Computed properties of NaLaOSe (Pmm2)

This crystal was modelled from KLaOSe (Pmm2; itself a randomly generated crystal) by replacing K by Na.

How was it computed?
VASP relaxed the cell in PBEsol, with PBE PAW potentials (O, Na_pv, Se, La), a 520 eV cutoff, Gaussian smearing of 0.02 eV. That geometry also served for the hybrid HSE06@PBE (GPAW) and r2SCAN (our DFT code). A copy was also relaxed with the machine-learned potential MACE-MPA-0.

Computing times, on virtual CPUs of a shared Intel Xeon (Granite Rapids) server
Method | k-points | One run
PBEsol (VASP) | 7×5×6 | not given
r2SCAN (our DFT code) | 7×5×6 | 1.7 min on 1 CPU
HSE06@PBE (GPAW) | 4×3×3 | not given
MACE-MPA-0 | n/a | under 1 s on 1 CPU
One run is the wall time to compute the 4-atom cell from scratch, at fixed geometry with those k-points, plus any analysis of its bands, orbitals and charges, which differs between methods.

The cell's proportions changed by 36% as it relaxed.

What does the calculation predict?
Band gap (eV): PBEsol gives 1.34, HSE06@PBE gives 2.59, r2SCAN gives 1.77
Formation energy (eV/atom): PBEsol gives −2.071, MACE-MPA-0 gives −2.127
Volume per atom (Å³): PBEsol gives 22.04, MACE-MPA-0 gives 22.64
Bulk modulus (GPa): MACE-MPA-0 gives 54
Harmonic-mean electron mass (m_e): PBEsol gives 0.630, r2SCAN gives 0.634
Harmonic-mean hole mass (m_e): PBEsol gives 0.85, r2SCAN gives 0.84
Shear modulus (GPa): MACE-MPA-0 gives 25

In PBEsol the gap is indirect; the valence edge is mainly O p and Se p; the conduction edge is mainly La d. Local-orbital PBE in the program CP2K has no result, as it failed a test of convergence.

What is known of its stability?
At 0 K, PBEsol finds no imaginary vibration at the zone centre.

Where are the atoms?
The crystal is orthorhombic, Pmm2 (No. 25), with a = 4.473 Å, b = 4.822 Å, c = 4.087 Å. Its sites are O 1c (1/2, 0, 0.737); Na 1d (1/2, 1/2, 0.709); Se 1b (0, 1/2, 0.269); La 1a (0, 0, 0.815). Na has 2 O at 2.41 and 4 Se at 2.87 to 3.20 Å; La has 2 O at 2.26 and 4 Se at 3.04 to 3.28 Å.